Relaxed point defects in MgZn5O6 (C2)

Each is one defect in a periodic cell, named by the atoms that it adds and removes. Nearby atoms may have rearranged, and its site needn't be the most stable one. Unless it was free, the lattice is the bulk crystal's, which may come from another functional.

One interstitial O atom (Mg6O37Zn30, charge -2), loosely relaxed in r2SCAN:
73
Lattice="-3.0541 6.8298 -6.1077 -3.0541 -6.8298 -6.1077 -10.1794 0 0.0003" pbc="T T T"
Zn -13.275 -0.025 -11.204
O -11.695 0.903 -10.75
O -6.618 -1.153 -10.711
Zn -10.166 -0.05 -10.194
Zn -5.156 2.243 -10.185
O -13.764 -1.185 -9.668
O -8.631 1.097 -9.684
Zn -12.215 -2.313 -9.165
Zn -7.121 -0.045 -9.177
Zn -12.19 2.322 -9.203
O -5.64 -3.43 -8.699
O -10.699 -1.163 -8.661
O -5.611 1.076 -8.647
O -10.539 3.418 -8.411
Zn -9.156 -2.294 -8.179
Zn -14.201 0.014 -8.177
Zn -9.092 2.249 -8.145
Zn -4.155 4.593 -8.096
O -12.681 1.151 -7.662
O -12.808 -3.417 -7.639
O -7.635 -1.14 -7.647
O -7.568 3.416 -7.624
Zn -6.065 -2.248 -7.17
Zn -6.043 2.287 -7.155
Zn -11.271 -4.571 -7.139
Zn -11.163 -0.018 -7.129
Zn -11.23 4.566 -7.084
O -9.78 -3.453 -6.823
O -4.581 -5.747 -6.627
O -4.523 -1.114 -6.638
O -9.642 1.117 -6.628
O -4.533 3.386 -6.573
O -9.671 5.676 -6.615
Mg -8.105 0.037 -6.154
Mg -13.224 -2.285 -6.104
Mg -13.209 2.243 -6.124
Mg -8.161 4.54 -6.131
Mg -3.085 6.81 -6.107
Mg -8.212 -4.47 -6.008
O -6.453 -3.449 -5.76
O -11.769 -5.728 -5.604
O -11.694 -1.171 -5.604
O -6.586 1.156 -5.637
O -11.726 3.374 -5.571
O -6.61 5.629 -5.628
Zn -5.089 -4.576 -5.102
Zn -5.106 -0.025 -5.095
Zn -10.178 2.239 -5.104
Zn -5.089 4.528 -5.094
Zn -10.13 -2.309 -5.043
O -3.592 -3.404 -4.604
O -8.656 -0.854 -4.604
O -3.566 1.12 -4.604
O -8.653 3.402 -4.607
O -8.686 -3.395 -4.529
Zn -7.22 -2.307 -4.081
Zn -12.217 -0.035 -4.081
Zn -7.134 2.24 -4.075
Zn -2.049 4.527 -4.082
O -5.648 -1.158 -3.582
O -10.743 1.156 -3.554
O -5.6 3.388 -3.602
O -10.966 -3.418 -3.42
Zn -4.104 -2.285 -3.072
Zn -9.206 0.005 -3.028
Zn -4.104 2.231 -3.047
O -2.624 -1.085 -2.527
O -7.66 1.133 -2.545
Zn -6.142 -0.011 -2.034
Zn -1.092 2.265 -2.029
O -9.711 -1.134 -1.495
O -4.649 1.173 -1.49
Zn -3.132 0.044 -0.991

One interstitial O atom (Mg6O37Zn30, charge -1, atomic moments summing to 0.9 μB), relaxed in r2SCAN:
73
Lattice="-3.0541 6.8298 -6.1077 -3.0541 -6.8298 -6.1077 -10.1794 0 0.0003" pbc="T T T"
Zn -13.264 -0.043 -11.214
O -6.615 -1.165 -10.714
O -11.692 0.924 -10.716
Zn -10.158 -0.079 -10.177
Zn -5.157 2.24 -10.188
O -13.756 -1.183 -9.67
O -8.636 1.091 -9.688
Zn -12.215 -2.315 -9.159
Zn -7.118 -0.053 -9.181
Zn -12.227 2.27 -9.214
O -5.621 -3.43 -8.684
O -5.61 1.085 -8.652
O -10.69 -1.18 -8.635
O -10.58 3.397 -8.537
Zn -14.212 0.004 -8.174
Zn -9.1 2.244 -8.16
Zn -4.116 -4.559 -8.124
Zn -9.145 -2.3 -8.143
Zn -4.153 4.587 -8.112
O -12.697 1.154 -7.658
O -12.774 -3.416 -7.62
O -7.631 -1.139 -7.632
O -7.597 3.413 -7.634
Zn -6.063 -2.253 -7.163
Zn -6.065 2.281 -7.156
Zn -11.252 -4.572 -7.119
Zn -11.177 -0.009 -7.129
Zn -11.225 4.541 -7.134
O -9.758 -3.431 -6.711
O -4.575 -5.745 -6.622
O -4.529 -1.117 -6.63
O -9.66 1.138 -6.637
O -4.552 3.39 -6.594
O -9.68 5.654 -6.636
Mg -8.124 0.05 -6.155
Mg -13.225 -2.279 -6.098
Mg -13.226 2.253 -6.124
Mg -8.16 4.534 -6.129
Mg -3.074 6.796 -6.114
Mg -8.172 -4.513 -6.013
O -6.473 -3.435 -5.712
O -11.754 -5.735 -5.601
O -11.695 -1.158 -5.592
O -6.604 1.158 -5.629
O -11.727 3.384 -5.607
O -6.617 5.627 -5.622
Zn -5.077 -4.581 -5.101
Zn -5.107 -0.007 -5.103
Zn -10.189 2.254 -5.1
Zn -5.093 4.519 -5.088
Zn -10.161 -2.267 -5.029
O -3.587 -3.404 -4.6
O -8.68 -0.892 -4.611
O -3.572 1.134 -4.603
O -8.66 3.407 -4.605
O -8.697 -3.377 -4.539
Zn -7.18 -2.272 -4.121
Zn -2.049 -0.012 -4.073
Zn -7.14 2.253 -4.076
Zn -12.218 4.519 -4.087
O -5.646 -1.145 -3.585
O -10.738 1.163 -3.554
O -5.604 3.39 -3.569
O -10.926 -3.402 -3.476
Zn -4.101 -2.283 -3.072
Zn -9.204 0.021 -3.028
Zn -4.088 2.236 -3.039
O -2.619 -1.091 -2.532
O -7.657 1.147 -2.536
Zn -6.14 -0.007 -2.036
O -9.702 -1.146 -1.517
O -4.642 1.167 -1.487
Zn -3.119 0.032 -0.988

One interstitial Mg atom (Mg7O36Zn30, charge +2), loosely relaxed in r2SCAN:
73
Lattice="-3.0541 6.8298 -6.1077 -3.0541 -6.8298 -6.1077 -10.1794 0 0.0003" pbc="T T T"
Zn -13.17 -0.039 -11.209
O -6.573 -1.161 -10.746
O -11.675 1.143 -10.694
Zn -10.17 -0.014 -10.182
O -13.742 -1.12 -9.668
O -8.595 1.176 -9.651
Zn -12.219 -2.284 -9.162
Zn -7.126 -0.301 -9.162
Zn -12.216 2.24 -9.162
Mg -7.126 2.273 -9.162
O -5.61 -3.405 -8.657
O -10.694 -1.121 -8.657
O -5.659 1.175 -8.672
O -10.735 3.444 -8.655
Zn -9.216 -2.304 -8.135
Zn -4.086 -0.016 -8.141
Zn -9.425 2.25 -8.016
O -7.606 3.369 -7.688
O -12.75 -3.39 -7.614
O -7.683 -1.162 -7.58
O -12.76 1.141 -7.63
Zn -11.224 -4.537 -7.168
Zn -6.12 -2.277 -7.134
Zn -11.263 -0.04 -7.116
Zn -11.198 4.6 -7.106
Zn -5.971 2.27 -6.876
O -4.537 -5.715 -6.661
O -9.71 -3.422 -6.605
O -4.6 -1.147 -6.607
O -9.713 1.081 -6.564
O -4.506 3.429 -6.604
O -9.615 5.661 -6.629
Mg -8.203 -4.549 -6.12
Mg -3.092 -2.295 -6.087
Mg -8.172 -0.01 -6.084
Mg -13.179 2.28 -6.098
Mg -8.108 4.535 -6.128
O -11.668 -5.749 -5.655
O -6.697 -3.4 -5.614
O -11.765 -1.169 -5.587
O -6.666 1.113 -5.554
O -11.673 3.408 -5.611
O -6.602 5.684 -5.608
Zn -5.231 -4.557 -5.339
Zn -10.181 -2.229 -5.109
Zn -5.09 0.018 -5.094
Zn -5.082 4.553 -5.083
Zn -10.159 2.291 -5.049
O -8.661 -1.13 -4.584
O -3.568 1.153 -4.601
O -8.633 3.44 -4.602
O -3.594 -3.461 -4.528
Zn -11.952 -4.584 -4.2
Zn -7.161 -2.266 -4.071
Zn -12.199 0.039 -4.1
Zn -12.166 4.526 -4.081
Zn -7.14 2.3 -4.027
O -10.645 -3.385 -3.56
O -5.653 -1.102 -3.569
O -10.678 1.139 -3.562
O -5.592 3.425 -3.56
Zn -4.073 -2.003 -3.055
Zn -9.164 -0.019 -3.054
Zn -4.074 2.261 -3.055
O -2.495 -1.1 -2.539
O -7.649 1.138 -2.546
Zn -11.188 2.299 -2.081
Zn -11.166 -2.265 -2.038
Zn -6.128 0.038 -2.01
O -9.664 -1.131 -1.524
O -4.58 1.153 -1.508
Zn -3.059 0.02 -1.012
Mg -10.157 -0.009 -0.027

One interstitial Zn atom (Mg6O36Zn31, charge +2), loosely relaxed in r2SCAN:
73
Lattice="-3.0541 6.8298 -6.1077 -3.0541 -6.8298 -6.1077 -10.1794 0 0.0003" pbc="T T T"
Zn -13.192 -0.031 -11.208
O -6.576 -1.161 -10.744
O -11.691 1.147 -10.698
Zn -10.21 -0.029 -10.191
O -13.738 -1.127 -9.668
O -8.626 1.151 -9.664
Zn -12.218 -2.296 -9.162
Zn -7.127 -0.294 -9.161
Zn -12.216 2.244 -9.162
Zn -7.127 2.273 -9.167
O -5.611 -3.406 -8.656
O -10.698 -1.128 -8.655
O -5.631 1.152 -8.659
O -10.731 3.442 -8.655
Zn -9.209 -2.303 -8.135
Zn -14.224 -0.028 -8.132
Zn -9.409 2.249 -8.029
O -7.618 3.392 -7.664
O -12.75 -3.396 -7.617
O -7.68 -1.161 -7.58
O -12.744 1.146 -7.626
Zn -11.223 -4.541 -7.165
Zn -6.119 -2.277 -7.133
Zn -11.241 -0.03 -7.117
Zn -11.199 4.597 -7.107
Zn -5.977 2.274 -6.889
O -4.543 -5.712 -6.656
O -9.709 -3.422 -6.606
O -4.595 -1.145 -6.609
O -9.698 1.089 -6.566
O -4.509 3.429 -6.604
O -9.623 5.668 -6.623
Mg -8.201 -4.547 -6.121
Mg -3.08 -2.283 -6.106
Mg -8.165 -0.01 -6.084
Mg -13.181 2.282 -6.097
Mg -8.121 4.545 -6.113
O -11.683 -5.743 -5.65
O -6.694 -3.4 -5.612
O -11.757 -1.161 -5.594
O -6.661 1.116 -5.558
O -11.674 3.408 -5.609
O -6.607 5.684 -5.607
Zn -5.227 -4.553 -5.326
Zn -10.181 -2.232 -5.108
Zn -5.09 0.018 -5.093
Zn -10.159 2.289 -5.052
Zn -5.083 4.553 -5.084
O -3.582 -3.435 -4.555
O -8.661 -1.13 -4.585
O -3.567 1.152 -4.602
O -8.632 3.434 -4.6
Zn -11.967 -4.584 -4.188
Zn -7.16 -2.265 -4.071
Zn -12.199 0.037 -4.101
Zn -12.172 4.527 -4.08
Zn -7.137 2.296 -4.029
O -10.649 -3.386 -3.559
O -5.651 -1.103 -3.568
O -10.678 1.137 -3.562
O -5.592 3.424 -3.56
Zn -4.071 -2.009 -3.054
Zn -9.164 -0.021 -3.054
Zn -4.074 2.259 -3.055
O -2.494 -1.099 -2.539
O -7.649 1.137 -2.546
Zn -11.192 2.294 -2.079
Zn -11.167 -2.264 -2.036
Zn -6.127 0.036 -2.01
O -9.664 -1.131 -1.522
O -4.581 1.152 -1.507
Zn -3.059 0.019 -1.013
Mg -10.164 -0.009 -0.026

O in place of one Mg atom (Mg5O37Zn30, charge +2), loosely relaxed in r2SCAN:
72
Lattice="-3.0541 6.8298 -6.1077 -3.0541 -6.8298 -6.1077 -10.1794 0 0.0003" pbc="T T T"
Zn -13.218 -0.001 -11.157
O -11.668 1.142 -10.667
O -6.695 -1.282 -10.497
Zn -10.177 -0.03 -10.173
Zn -15.258 2.262 -10.172
Zn -5.098 -2.263 -10.142
O -13.723 -1.162 -9.65
O -8.667 1.135 -9.646
Zn -12.181 -2.294 -9.162
Zn -12.224 2.265 -9.157
Zn -7.114 -0.008 -9.147
O -10.666 -1.154 -8.65
O -5.565 -3.477 -8.6
O -5.612 1.155 -8.643
O -10.757 3.494 -8.615
Zn -4.215 4.5 -8.164
Zn -9.132 -2.289 -8.137
Zn -4.088 -0.004 -8.147
Zn -9.228 2.31 -8.122
O -12.694 -3.42 -7.619
O -7.63 -1.131 -7.604
O -12.748 1.146 -7.632
O -7.673 3.429 -7.646
Zn -11.165 -4.545 -7.093
Zn -6.106 -2.27 -7.124
Zn -11.223 -0.004 -7.145
Zn -6.155 2.271 -7.118
Zn -11.221 4.617 -7.058
O -9.617 -3.408 -6.604
O -4.575 -1.149 -6.615
O -9.694 1.137 -6.636
O -4.612 3.409 -6.622
O -9.681 5.712 -6.61
Mg -8.132 -4.562 -6.092
Mg -13.232 -2.272 -6.124
Mg -8.177 0.007 -6.119
Mg -3.088 2.28 -6.12
Mg -8.172 4.549 -6.113
O -6.607 -3.43 -5.581
O -11.72 -1.149 -5.619
O -6.66 1.129 -5.602
O -11.778 3.455 -5.61
O -6.636 5.662 -5.598
O -11.506 -5.572 -5.518
Zn -10.221 2.33 -5.168
Zn -10.195 -2.274 -5.107
Zn -5.108 0.016 -5.115
Zn -5.1 4.532 -5.079
Zn -5.134 -4.412 -4.859
O -3.538 -3.414 -4.6
O -8.675 -1.117 -4.577
O -3.58 1.152 -4.601
O -8.675 3.415 -4.604
Zn -7.154 -2.239 -4.063
Zn -12.237 0.009 -4.124
Zn -7.141 2.284 -4.09
O -10.704 1.161 -3.652
O -5.613 -1.123 -3.567
O -10.679 -3.382 -3.537
O -5.605 3.374 -3.547
Zn -9.151 0.108 -3.157
Zn -4.108 -2.282 -3.068
Zn -4.064 2.249 -3.05
O -2.585 -1.14 -2.603
O -7.637 1.151 -2.537
Zn -11.088 2.324 -2.155
Zn -6.106 0.018 -2.035
O -9.863 -0.956 -1.529
O -4.539 1.125 -1.489
Zn -3.124 -0.122 -1.043
O -1.238 0.759 -0.789
O -10.33 -0.033 -0.414

O in place of one Mg atom (Mg5O37Zn30, charge -2), loosely relaxed in r2SCAN:
72
Lattice="-3.0541 6.8298 -6.1077 -3.0541 -6.8298 -6.1077 -10.1794 0 0.0003" pbc="T T T"
Zn -13.222 -0.004 -11.184
O -11.624 1.131 -10.679
O -6.612 -1.23 -10.547
Zn -10.123 -0.019 -10.178
Zn -15.271 2.226 -10.192
O -13.675 -1.167 -9.647
O -8.63 1.116 -9.568
Zn -7.061 -0.036 -9.171
Zn -12.223 2.267 -9.176
Zn -12.161 -2.316 -9.147
O -5.542 -3.442 -8.697
O -10.637 -1.163 -8.65
O -5.571 1.137 -8.608
O -10.672 3.385 -8.627
Zn -9.095 -2.31 -8.147
Zn -14.231 -0.025 -8.143
Zn -9.168 2.281 -8.088
O -12.701 -3.429 -7.631
O -7.602 -1.154 -7.598
O -12.705 1.128 -7.617
O -7.626 3.415 -7.595
Zn -6.087 -2.351 -7.152
Zn -11.205 -4.614 -7.092
Zn -11.183 -0.031 -7.127
Zn -6.082 2.279 -7.104
Zn -11.212 4.596 -7.094
O -5.186 -5.171 -6.565
O -9.624 -3.437 -6.631
O -4.556 -1.185 -6.612
O -9.646 1.094 -6.613
O -4.564 3.402 -6.614
O -9.621 5.659 -6.592
Mg -8.107 -4.581 -6.116
Mg -3.056 -2.339 -6.109
Mg -8.132 -0.029 -6.112
Mg -13.219 2.286 -6.116
Mg -8.115 4.551 -6.087
O -11.726 -1.192 -5.632
O -6.62 1.104 -5.605
O -11.687 3.383 -5.613
O -6.605 5.669 -5.604
O -11.518 -5.605 -5.521
O -6.699 -3.338 -5.541
Zn -10.178 -2.322 -5.093
Zn -5.085 -0.032 -5.094
Zn -10.149 2.289 -5.126
Zn -5.006 4.607 -5.104
Zn -5.168 -4.412 -4.832
O -8.695 -1.111 -4.614
O -3.556 1.122 -4.62
O -8.615 3.407 -4.596
O -3.549 -3.394 -4.542
Zn -12.206 -0.033 -4.099
Zn -7.092 2.257 -4.069
Zn -12.187 4.578 -4.113
Zn -7.225 -2.237 -4.017
O -10.688 1.127 -3.671
O -5.635 -1.145 -3.557
O -5.577 3.387 -3.583
O -10.693 -3.424 -3.549
Zn -4.031 2.256 -3.053
Zn -4.112 -2.281 -3.033
Zn -9.215 -0.007 -3.013
O -2.58 -1.177 -2.606
O -7.652 1.136 -2.569
Zn -11.117 2.213 -2.075
Zn -11.185 -2.228 -2.015
Zn -6.153 -0.008 -2.021
O -9.601 -1.265 -1.673
O -4.625 1.111 -1.557
Zn -3.043 -0.062 -1.049
O -1.06 0.579 -0.838

O in place of one Mg atom (Mg5O37Zn30, charge -4), loosely relaxed in r2SCAN:
72
Lattice="-3.0541 6.8298 -6.1077 -3.0541 -6.8298 -6.1077 -10.1794 0 0.0003" pbc="T T T"
Zn -13.205 -0.026 -11.142
O -6.02 0.852 -11.083
O -11.537 1.053 -10.521
O -6.822 -1.631 -10.332
Zn -9.996 -0.008 -10.19
O -13.73 -1.181 -9.661
O -8.549 1.115 -9.625
Zn -6.792 0.062 -9.431
Zn -12.164 -2.278 -9.19
Zn -12.242 2.254 -9.162
O -10.639 -1.162 -8.696
O -5.576 -3.46 -8.645
O -10.703 3.407 -8.621
O -5.402 1.196 -8.487
Zn -8.915 -2.136 -8.307
Zn -9.18 2.247 -8.222
Zn -14.213 -0.056 -8.09
O -12.746 -3.394 -7.679
O -7.475 -1.025 -7.656
O -12.683 1.12 -7.575
O -7.678 3.402 -7.614
Zn -11.133 -4.398 -7.255
Zn -11.152 -0.046 -7.167
Zn -6.152 -2.388 -7.084
Zn -6.144 2.263 -7.121
Zn -11.308 4.576 -7.112
O -5.004 -5.571 -6.883
O -9.59 -3.126 -6.792
O -4.577 -1.191 -6.58
O -9.635 1.103 -6.647
O -4.6 3.383 -6.649
O -9.718 5.628 -6.596
Mg -8.124 -0.037 -6.154
Mg -13.237 -2.303 -6.124
Mg -3.1 2.272 -6.102
Mg -8.217 4.516 -6.129
Mg -8.441 -4.598 -6.038
O -10.573 -5.153 -5.652
O -6.803 -3.478 -5.618
O -11.739 -1.14 -5.627
O -6.659 1.113 -5.591
O -11.729 3.354 -5.615
O -6.72 5.631 -5.649
Zn -4.621 -4.908 -5.16
Zn -5.183 4.519 -5.177
Zn -10.18 -2.298 -5.128
Zn -5.13 -0.027 -5.087
Zn -10.21 2.231 -5.148
O -3.55 -3.304 -4.594
O -8.668 -1.112 -4.624
O -3.612 1.141 -4.578
O -8.704 3.392 -4.621
Zn -12.053 -4.658 -4.232
Zn -7.182 -2.354 -4.124
Zn -2.101 -0.036 -4.073
Zn -7.189 2.231 -4.086
Zn -2.047 4.52 -4.081
O -5.695 -1.144 -3.552
O -10.73 1.102 -3.646
O -5.694 3.325 -3.604
O -10.679 -3.368 -3.547
Zn -4.163 -2.335 -3.092
Zn -9.257 -0.071 -3.04
Zn -4.104 2.302 -2.991
O -2.663 -1.156 -2.566
O -7.766 1.129 -2.601
Zn -11.18 2.204 -2.061
Zn -1.086 -2.228 -2.026
Zn -6.285 -0.023 -2.029
O -9.703 -1.229 -1.628
O -4.826 1.158 -1.533
Zn -3.269 0.002 -1.069

O in place of one Mg atom (Mg5O37Zn30, charge +1, atomic moments summing to 0.9 μB), loosely relaxed in r2SCAN:
72
Lattice="-3.0541 6.8298 -6.1077 -3.0541 -6.8298 -6.1077 -10.1794 0 0.0003" pbc="T T T"
Zn -13.215 -0.001 -11.155
O -11.663 1.145 -10.668
O -6.681 -1.276 -10.483
Zn -10.173 -0.028 -10.171
Zn -5.082 2.26 -10.165
Zn -5.081 -2.264 -10.139
O -13.716 -1.158 -9.644
O -8.661 1.138 -9.647
Zn -12.177 -2.294 -9.16
Zn -12.232 2.263 -9.16
Zn -7.109 0.003 -9.133
O -5.566 -3.478 -8.599
O -10.662 -1.154 -8.647
O -5.604 1.163 -8.629
O -10.759 3.495 -8.617
Zn -4.219 4.502 -8.16
Zn -9.129 -2.29 -8.137
Zn -4.082 -0.001 -8.141
Zn -9.228 2.315 -8.131
O -12.697 -3.418 -7.62
O -7.63 -1.132 -7.593
O -12.743 1.153 -7.623
O -7.673 3.433 -7.643
Zn -11.167 -4.548 -7.101
Zn -6.104 -2.27 -7.127
Zn -11.219 -0.002 -7.146
Zn -6.154 2.279 -7.108
Zn -11.229 4.627 -7.068
O -9.619 -3.414 -6.603
O -4.572 -1.151 -6.612
O -9.688 1.14 -6.639
O -4.609 3.415 -6.611
O -9.682 5.709 -6.613
Mg -8.135 -4.57 -6.095
Mg -13.232 -2.276 -6.127
Mg -8.176 0.008 -6.117
Mg -3.087 2.287 -6.118
Mg -8.172 4.552 -6.113
O -6.604 -3.446 -5.591
O -11.723 -1.151 -5.622
O -6.661 1.128 -5.6
O -11.774 3.459 -5.616
O -6.637 5.661 -5.6
O -11.51 -5.567 -5.519
Zn -10.218 2.333 -5.169
Zn -10.198 -2.281 -5.106
Zn -5.109 0.015 -5.114
Zn -5.094 4.545 -5.068
Zn -5.123 -4.439 -4.889
O -3.545 -3.417 -4.608
O -8.676 -1.121 -4.583
O -3.579 1.153 -4.605
O -8.672 3.417 -4.608
Zn -7.158 -2.256 -4.076
Zn -12.237 0.008 -4.124
Zn -7.141 2.283 -4.083
O -10.705 1.161 -3.657
O -5.621 -1.13 -3.576
O -10.684 -3.375 -3.533
O -5.605 3.373 -3.546
Zn -9.157 0.098 -3.156
Zn -4.112 -2.286 -3.074
Zn -4.064 2.25 -3.052
O -2.592 -1.14 -2.608
O -7.642 1.143 -2.54
Zn -11.092 2.318 -2.152
Zn -6.108 0.012 -2.041
O -9.875 -0.96 -1.537
O -4.544 1.121 -1.492
Zn -3.118 -0.116 -1.044
O -1.255 0.781 -0.774
O -10.339 -0.032 -0.409

O in place of one Mg atom (Mg5O37Zn30, charge -1, atomic moments summing to 0.9 μB), loosely relaxed in r2SCAN:
72
Lattice="-3.0541 6.8298 -6.1077 -3.0541 -6.8298 -6.1077 -10.1794 0 0.0003" pbc="T T T"
Zn -13.243 -0.016 -11.196
O -11.665 1.13 -10.682
O -6.671 -1.261 -10.535
Zn -10.157 -0.012 -10.175
Zn -5.099 2.236 -10.187
O -13.709 -1.16 -9.653
O -8.639 1.133 -9.66
Zn -12.174 -2.285 -9.17
Zn -7.103 -0.034 -9.182
Zn -12.241 2.269 -9.17
O -5.604 -3.418 -8.657
O -10.66 -1.142 -8.647
O -5.602 1.131 -8.633
O -10.682 3.385 -8.643
Zn -9.124 -2.292 -8.145
Zn -4.076 -0.013 -8.15
Zn -9.17 2.259 -8.136
Zn -4.08 4.555 -8.107
O -12.706 -3.379 -7.629
O -7.643 -1.126 -7.59
O -12.733 1.137 -7.616
O -7.644 3.408 -7.624
Zn -11.22 -4.58 -7.113
Zn -6.121 -2.273 -7.144
Zn -11.203 -0.008 -7.128
Zn -6.118 2.257 -7.123
Zn -11.203 4.572 -7.089
O -4.746 -5.531 -6.702
O -3.451 -6.2 -6.621
O -9.653 -3.409 -6.624
O -4.57 -1.161 -6.609
O -9.661 1.114 -6.616
O -4.599 3.376 -6.61
O -9.628 5.662 -6.603
Mg -8.171 -4.56 -6.101
Mg -13.226 -2.28 -6.106
Mg -8.156 -0.013 -6.094
Mg -3.058 2.285 -6.108
Mg -8.135 4.527 -6.099
O -6.642 -3.427 -5.603
O -11.718 -1.151 -5.6
O -6.637 1.11 -5.601
O -11.701 3.379 -5.592
O -6.628 5.666 -5.603
O -11.529 -5.586 -5.534
Zn -10.179 -2.3 -5.076
Zn -5.098 -0.01 -5.093
Zn -10.17 2.27 -5.107
Zn -5.053 4.558 -5.093
Zn -5.123 -4.489 -4.991
O -3.562 -3.405 -4.592
O -8.661 -1.133 -4.596
O -3.568 1.137 -4.595
O -8.641 3.401 -4.592
Zn -7.172 -2.282 -4.054
Zn -2.044 -0.01 -4.077
Zn -7.128 2.245 -4.068
Zn -12.219 4.596 -4.115
O -5.611 -1.154 -3.563
O -10.692 1.128 -3.59
O -5.624 3.379 -3.562
O -10.712 -3.416 -3.549
Zn -4.085 -2.301 -3.052
Zn -4.076 2.275 -3.06
Zn -9.193 -0.029 -2.993
O -2.569 -1.138 -2.545
O -7.651 1.128 -2.55
Zn -11.13 2.379 -2.173
Zn -6.144 -0.016 -2.034
O -9.626 -1.29 -1.656
O -4.606 1.14 -1.519
Zn -3.138 -0.059 -1.032

O in place of one Mg atom (Mg5O37Zn30, charge -3, atomic moments summing to 0.9 μB), relaxed in r2SCAN:
72
Lattice="-3.0541 6.8298 -6.1077 -3.0541 -6.8298 -6.1077 -10.1794 0 0.0003" pbc="T T T"
Zn -13.209 0.022 -11.237
O -6.327 0.783 -11.002
O -11.587 1.12 -10.67
O -6.758 -1.455 -10.43
Zn -10.11 -0.023 -10.185
Zn -15.28 2.145 -10.249
O -13.697 -1.13 -9.706
O -8.681 1.115 -9.586
Zn -6.979 0.056 -9.254
Zn -12.177 -2.271 -9.192
Zn -12.247 2.255 -9.21
O -5.563 -3.403 -8.718
O -10.649 -1.165 -8.659
O -10.71 3.402 -8.639
O -5.474 1.169 -8.482
Zn -9.002 -2.21 -8.228
Zn -14.201 -0.034 -8.131
Zn -9.203 2.259 -8.147
Zn -4.102 4.58 -8.109
O -12.719 -3.402 -7.689
O -7.531 -1.079 -7.628
O -12.673 1.128 -7.614
O -7.669 3.405 -7.62
Zn -11.112 -4.455 -7.243
Zn -6.082 -2.357 -7.132
Zn -11.158 -0.029 -7.126
Zn -6.136 2.286 -7.086
Zn -11.285 4.595 -7.139
O -5.047 -5.482 -6.908
O -9.532 -3.294 -6.706
O -4.534 -1.184 -6.609
O -9.637 1.101 -6.597
O -4.591 3.388 -6.606
O -9.689 5.649 -6.631
Mg -8.138 -4.567 -6.115
Mg -13.216 -2.332 -6.126
Mg -8.127 -0.041 -6.115
Mg -3.068 2.274 -6.122
Mg -8.198 4.532 -6.135
O -11.059 -5.244 -5.562
O -6.609 -3.447 -5.594
O -11.706 -1.188 -5.625
O -6.638 1.1 -5.579
O -11.713 3.382 -5.631
O -6.7 5.649 -5.644
Zn -4.878 -4.817 -5.14
Zn -10.176 -2.376 -5.089
Zn -5.095 -0.039 -5.099
Zn -10.197 2.268 -5.119
Zn -5.154 4.555 -5.144
O -3.546 -3.382 -4.605
O -8.661 -1.161 -4.617
O -3.57 1.125 -4.609
O -8.669 3.411 -4.619
Zn -7.153 -2.347 -4.109
Zn -2.054 -0.047 -4.091
Zn -7.146 2.261 -4.085
Zn -12.195 4.589 -4.13
O -5.646 -1.161 -3.57
O -10.704 1.107 -3.643
O -5.632 3.357 -3.595
O -10.72 -3.411 -3.513
Zn -4.129 -2.35 -3.099
Zn -9.226 -0.067 -3.049
Zn -4.044 2.278 -3.034
O -2.618 -1.188 -2.594
O -7.712 1.126 -2.613
Zn -6.22 -0.023 -2.065
Zn -11.165 2.231 -2.088
O -9.693 -1.2 -1.616
O -4.741 1.133 -1.58
Zn -3.172 -0.047 -1.092

O in place of one Zn atom (Mg6O37Zn29, charge +2), loosely relaxed in r2SCAN:
72
Lattice="-3.0541 6.8298 -6.1077 -3.0541 -6.8298 -6.1077 -10.1794 0 0.0003" pbc="T T T"
Mg -6.113 -0.007 -12.197
Zn -13.238 0.002 -11.201
O -6.625 -1.135 -10.689
O -11.714 1.161 -10.691
Zn -5.102 2.264 -10.186
Zn -10.216 0.017 -10.136
O -13.744 -1.142 -9.675
O -8.663 1.149 -9.694
Zn -12.232 -2.304 -9.16
Zn -7.151 -0.012 -9.166
Zn -12.219 2.314 -9.165
O -5.599 -3.416 -8.66
O -10.708 -1.151 -8.651
O -5.626 1.145 -8.664
O -10.674 3.439 -8.674
Zn -14.243 -4.526 -8.154
Zn -4.088 0.009 -8.169
Zn -9.175 -2.282 -8.149
Zn -9.199 2.256 -8.147
O -12.721 -3.417 -7.618
O -7.661 -1.129 -7.639
O -12.751 1.176 -7.648
O -7.669 3.412 -7.613
Zn -6.116 -2.247 -7.156
Zn -11.231 0.017 -7.167
Zn -11.203 -4.571 -7.125
Zn -6.147 2.26 -7.14
Zn -11.205 4.562 -7.141
O -4.562 -5.701 -6.632
O -9.677 -3.423 -6.627
O -4.575 -1.132 -6.636
O -9.693 1.128 -6.619
O -9.654 5.678 -6.605
O -4.696 3.437 -6.549
Mg -13.248 2.336 -6.159
Mg -8.158 -4.541 -6.115
Mg -3.069 -2.273 -6.127
Mg -8.157 0.012 -6.126
Mg -8.154 4.541 -6.085
O -11.718 -5.705 -5.597
O -6.631 -3.408 -5.628
O -11.725 -1.149 -5.609
O -6.631 1.133 -5.608
O -11.721 3.415 -5.614
O -6.65 5.685 -5.569
Zn -5.117 -4.54 -5.117
Zn -10.165 -2.254 -5.114
Zn -5.088 0.022 -5.129
Zn -10.169 2.316 -5.117
Zn -5.112 4.591 -5.018
O -3.566 -3.421 -4.617
O -8.646 -1.113 -4.607
O -3.54 1.158 -4.615
O -8.64 3.409 -4.578
Zn -12.121 0.139 -4.258
Zn -7.132 -2.252 -4.107
Zn -7.128 2.258 -4.067
Zn -12.217 4.552 -4.079
O -10.679 -3.464 -3.688
O -5.552 -1.126 -3.574
O -10.667 1.146 -3.559
O -5.59 3.389 -3.548
Zn -4.216 -2.439 -3.104
Zn -9.147 -0.03 -3.052
Zn -4.052 2.254 -3.052
O -7.613 1.123 -2.543
O -2.355 -1.451 -2.389
O -1.394 -2.254 -2.075
Zn -6.105 -0.024 -2.027
O -9.534 -1.031 -1.484
O -4.561 1.115 -1.521
Zn -3.082 0.095 -0.827
